Relaxed structures: Fm-3m AgCl(111) on P-3m1 MgBr2(0001)

4 cells of AgCl(111) on 4 of MgBr2(0001), with [01-1] along [11-20]; the film is strained by −1.7% and −1.7% in the plane and +3.0% along its normal. The learned potential PET-MAD placed the film on the substrate, for up to three pairs of terminations. DFT then relaxed up to 6 Å on each side of the interface, with the rest of the substrate held and the rest of the film rigid, and the same atoms of each slab alone.

The interface (28 Ag, 24 Br, 28 Cl and 12 Mg atoms), relaxed in r2SCAN+rVV10:
92
Lattice="7.6472 0 0 -3.8236 6.6227 0 0 0 53.76" pbc="T T F"
Br 1.914 1.105 7.396
Br 5.737 1.105 7.396
Br 0.002 4.416 7.396
Br 3.826 4.416 7.396
Mg 0 0.002 8.899
Mg 3.824 0.002 8.899
Mg -1.912 3.314 8.899
Mg 1.912 3.314 8.899
Br 0.003 2.209 10.394
Br 3.826 2.209 10.394
Br -1.909 5.52 10.394
Br 1.914 5.52 10.394
Br 1.912 1.104 13.654
Br 5.735 1.104 13.654
Br 0 4.415 13.654
Br 3.824 4.415 13.654
Mg 0 0 15.151
Mg 3.824 0 15.151
Mg -1.912 3.311 15.151
Mg 1.912 3.311 15.151
Br 0 2.208 16.648
Br 3.824 2.208 16.648
Br -1.912 5.519 16.648
Br 1.912 5.519 16.648
Br 1.876 1.129 19.899
Br 5.682 1.139 19.887
Br 3.788 4.441 19.9
Br -0.056 4.452 19.888
Mg 3.783 0.031 21.396
Mg 7.594 0.036 21.394
Mg 1.86 3.346 21.392
Mg 5.693 3.339 21.396
Br -0.049 2.244 22.867
Br 3.773 2.244 22.922
Br 1.86 5.55 22.867
Br -1.963 5.556 22.921
Ag 1.814 1.062 25.658
Ag 3.774 4.457 25.658
Cl 7.121 0.296 25.84
Cl 1.458 3.566 25.888
Cl 3.929 0.025 26.191
Cl -1.795 3.342 26.189
Ag 3.891 2.217 27.67
Ag -1.837 5.518 27.691
Ag 0.03 2.167 27.816
Ag 1.944 5.488 27.815
Cl 1.945 1.076 29.334
Cl 3.856 4.387 29.334
Cl 5.766 1.079 29.455
Cl 0.034 4.388 29.459
Ag -1.882 3.29 31.031
Ag 1.942 3.29 31.031
Ag -3.793 6.602 31.031
Ag 0.03 6.602 31.031
Cl 0.03 2.187 32.668
Cl 3.854 2.187 32.668
Cl -1.882 5.498 32.668
Cl 1.942 5.498 32.668
Ag 1.942 1.083 34.305
Ag 5.766 1.083 34.305
Ag 0.03 4.394 34.305
Ag 3.854 4.394 34.305
Cl -1.882 3.29 35.942
Cl 1.942 3.29 35.942
Cl -3.793 6.602 35.942
Cl 0.03 6.602 35.942
Ag 0.03 2.187 37.578
Ag 3.854 2.187 37.578
Ag -1.882 5.498 37.578
Ag 1.942 5.498 37.578
Cl 1.942 1.083 39.215
Cl 5.766 1.083 39.215
Cl 0.03 4.394 39.215
Cl 3.854 4.394 39.215
Ag -1.882 3.29 40.852
Ag 1.942 3.29 40.852
Ag -3.793 6.602 40.852
Ag 0.03 6.602 40.852
Cl 0.015 2.202 42.463
Cl 3.876 2.183 42.524
Cl -1.86 5.498 42.529
Cl 1.925 5.507 42.461
Ag 1.988 1.088 44.203
Ag 5.724 1.096 44.172
Ag -0.015 4.411 44.183
Ag 3.902 4.399 44.197
Cl 0.03 0.024 45.636
Cl 1.94 3.335 45.638
Ag 3.975 2.156 46.2
Ag -1.784 5.433 46.195
Cl -1.319 2.988 46.324
Cl 0.563 6.313 46.297

The strained slab of Fm-3m AgCl(111) alone (28 Ag and 28 Cl atoms), relaxed in r2SCAN+rVV10:
56
Lattice="7.6472 0 0 -3.8236 6.6227 0 0 0 35.84" pbc="T T F"
Cl -0.41 0.837 7.181
Ag 1.871 0.746 7.89
Ag 3.703 5.231 8.22
Cl 4.129 0.279 8.474
Cl 1.802 3.516 8.649
Cl -1.941 3.708 8.679
Ag -0.223 1.829 9.733
Ag 3.792 2.361 10.122
Ag -1.858 5.702 10.23
Ag 1.733 5.584 10.283
Cl 1.762 1.175 11.682
Cl 5.73 1.184 11.745
Cl -0.095 4.473 11.92
Cl 3.716 4.487 11.858
Ag 3.738 0.059 13.447
Ag 7.561 0.059 13.447
Ag 1.826 3.37 13.447
Ag 5.65 3.37 13.447
Cl -0.086 2.266 15.084
Cl 3.738 2.266 15.084
Cl -1.998 5.578 15.084
Cl 1.826 5.578 15.084
Ag 1.826 1.162 16.72
Ag 5.65 1.162 16.72
Ag -0.086 4.474 16.72
Ag 3.738 4.474 16.72
Cl 3.738 0.059 18.357
Cl 7.561 0.059 18.357
Cl 1.826 3.37 18.357
Cl 5.65 3.37 18.357
Ag -0.086 2.266 19.994
Ag 3.738 2.266 19.994
Ag -1.998 5.578 19.994
Ag 1.826 5.578 19.994
Cl 1.826 1.162 21.631
Cl 5.65 1.162 21.631
Cl -0.086 4.474 21.631
Cl 3.738 4.474 21.631
Ag 3.738 0.059 23.267
Ag 7.561 0.059 23.267
Ag 1.826 3.37 23.267
Ag 5.65 3.37 23.267
Cl -0.101 2.282 24.878
Cl 3.76 2.263 24.939
Cl -1.976 5.578 24.944
Cl 1.809 5.586 24.876
Ag 1.872 1.167 26.618
Ag 5.608 1.176 26.587
Ag -0.132 4.491 26.599
Ag 3.786 4.479 26.612
Cl 7.561 0.104 28.052
Cl 1.824 3.415 28.053
Ag 3.859 2.236 28.615
Ag -1.9 5.513 28.611
Cl -1.435 3.068 28.739
Cl 0.447 6.392 28.712
